Relaxed structures: Cmc21 Y3GaO6(110) on R-3m CdCN2(01-12)

1 cell of Y3GaO6(110) on 2 of CdCN2(01-12), with [001] along [01-1-1]; the film is strained by −0.1% and −2.3% in the plane and +1.2% along its normal. The learned potential PET-MAD placed the film on the substrate, for up to three pairs of terminations. DFT then relaxed up to 6 Å on each side of the interface, with the rest of the substrate held and the rest of the film rigid, and the same atoms of each slab alone.

The interface (14 C, 14 Cd, 6 Ga, 28 N, 36 O and 18 Y atoms), relaxed in r2SCAN+rVV10:
116
Lattice="0 5.2726 0 -7.0657 0 0 0 0 53.76" pbc="T T F"
N -5.296 1.879 7.131
N -1.763 1.879 7.131
C -5.296 0.704 7.443
C -1.764 0.704 7.443
Cd -7.062 3.27 7.53
Cd -3.53 3.27 7.53
N -5.297 4.783 7.78
N -1.764 4.783 7.78
N -3.534 3.132 9.882
N -0.001 3.132 9.882
Cd -5.3 4.621 10.219
Cd -1.767 4.621 10.219
C -3.533 1.978 10.29
C 0 1.978 10.29
N -7.065 0.822 10.697
N -3.532 0.822 10.697
N -5.299 4.309 12.579
N -1.766 4.309 12.579
Cd -3.533 0.538 13.055
Cd 0 0.538 13.055
C -5.299 3.175 13.055
C -1.766 3.175 13.055
N -5.299 2.04 13.531
N -1.766 2.04 13.531
N -3.533 0.22 15.401
N 0 0.22 15.401
Cd -5.299 1.722 15.877
Cd -1.766 1.722 15.877
C -3.533 4.358 15.877
C 0 4.358 15.877
N -3.533 3.224 16.352
N 0 3.224 16.352
N -5.299 1.403 18.222
N -1.766 1.403 18.222
C -5.299 0.269 18.698
C -1.766 0.269 18.698
Cd -3.533 2.905 18.698
Cd 0 2.905 18.698
N -5.299 4.407 19.174
N -1.766 4.407 19.174
N -7.041 2.61 21.047
N -3.554 2.604 21.048
C -7.055 1.468 21.499
C -3.54 1.463 21.505
Cd -5.294 4.124 21.522
Cd -1.768 4.087 21.495
N -3.524 0.325 21.962
N -0.004 0.327 21.95
N -1.761 3.778 23.813
N -5.29 3.916 23.944
Cd -0.084 0.034 24.285
C -1.779 2.642 24.295
C -5.292 2.741 24.31
Cd -3.44 5.269 24.324
N -5.297 1.576 24.676
N -1.79 1.517 24.763
O -0.192 5.205 26.594
O -3.328 5.127 26.713
Y -5.246 0.812 26.92
Ga -1.777 0.744 27.227
O -1.897 2.483 27.73
O -5.234 2.395 28.274
Y -0.09 3.62 28.356
O -5.421 4.973 28.774
Y -3.498 3.778 28.866
O -1.631 5.132 28.98
O -0.242 2.473 30.238
Y -5.299 1.18 30.391
O -3.417 2.383 30.601
O -3.672 5.001 30.908
Y -1.83 0.928 30.972
O -6.893 5.2 31.613
Ga -0.011 3.403 31.822
O -5.598 2.46 32.401
Y -3.642 3.554 32.531
O -1.33 2.608 32.849
O -2.016 5.255 33.419
Y -6.764 0.916 33.743
O -4.82 5.066 33.88
Ga -3.341 0.745 34.489
O -3.514 2.546 34.64
Y -1.518 3.554 35.22
O -6.715 2.356 35.381
O -7.016 5.003 35.63
Y -5.096 3.802 35.917
O -3.094 5.096 36.087
O -1.838 2.462 37.163
Y -6.88 1.169 37.337
O -4.966 2.365 37.624
O -5.264 4.997 37.874
Y -3.394 0.921 38.035
O -1.368 5.192 38.61
Ga -1.582 3.391 38.759
O -0.105 2.46 39.377
Y -5.215 3.554 39.507
O -2.903 2.608 39.825
O -3.589 5.255 40.395
Y -1.272 0.916 40.72
O -6.393 5.066 40.856
Ga -4.914 0.745 41.466
O -5.096 2.546 41.626
Y -3.08 3.543 42.247
O -1.23 2.35 42.339
O -1.501 5 42.659
Y -6.685 3.796 42.867
O -4.687 5.072 43.032
O -3.326 2.432 44.179
Y -1.427 1.125 44.405
O -6.566 2.329 44.498
Y -4.831 0.952 44.938
O -6.758 5.018 45.065
O -3.031 5.096 45.562
Ga -3.164 3.32 45.895
Y -6.745 3.372 46.346
O -1.603 2.495 46.387
O -4.726 2.636 46.619

The strained slab of Cmc21 Y3GaO6(110) alone (6 Ga, 36 O and 18 Y atoms), relaxed in r2SCAN+rVV10:
60
Lattice="0 5.2726 0 -7.0657 0 0 0 0 33.6" pbc="T T F"
O -0.19 0.033 6.817
O -3.313 5.168 7.041
Y -5.235 0.775 7.082
Ga -1.754 0.721 7.542
O -1.889 2.498 7.877
O -5.225 2.417 8.367
Y -0.082 3.626 8.497
O -5.414 5.002 8.924
Y -3.487 3.799 9.027
O -1.585 5.104 9.253
O -0.225 2.479 10.399
Y -5.297 1.194 10.56
O -3.416 2.392 10.77
O -3.683 5.017 11.087
Y -1.831 0.94 11.187
O -6.877 5.215 11.798
Ga -0.003 3.416 11.983
O -5.591 2.475 12.572
Y -3.635 3.569 12.702
O -1.323 2.622 13.019
O -2.01 5.27 13.59
Y -6.758 0.931 13.914
O -4.813 5.081 14.051
Ga -3.334 0.76 14.66
O -3.507 2.561 14.811
Y -1.511 3.568 15.391
O -6.708 2.37 15.552
O -7.01 5.017 15.801
Y -5.089 3.817 16.088
O -3.088 5.111 16.258
O -1.831 2.477 17.334
Y -6.873 1.184 17.508
O -4.959 2.379 17.795
O -5.257 5.012 18.045
Y -3.387 0.936 18.206
O -1.361 5.206 18.781
Ga -1.576 3.405 18.93
O -0.098 2.475 19.548
Y -5.208 3.569 19.678
O -2.896 2.622 19.996
O -3.582 5.27 20.566
Y -1.265 0.931 20.891
O -6.386 5.081 21.027
Ga -4.907 0.76 21.637
O -5.09 2.561 21.797
Y -3.074 3.557 22.418
O -1.223 2.365 22.51
O -1.494 5.015 22.83
Y -6.678 3.81 23.038
O -4.68 5.087 23.203
O -3.319 2.446 24.35
Y -1.421 1.14 24.576
O -6.559 2.344 24.669
Y -4.824 0.967 25.109
O -6.751 5.033 25.236
O -3.024 5.111 25.733
Ga -3.157 3.334 26.066
Y -6.739 3.386 26.517
O -1.596 2.509 26.558
O -4.719 2.65 26.79
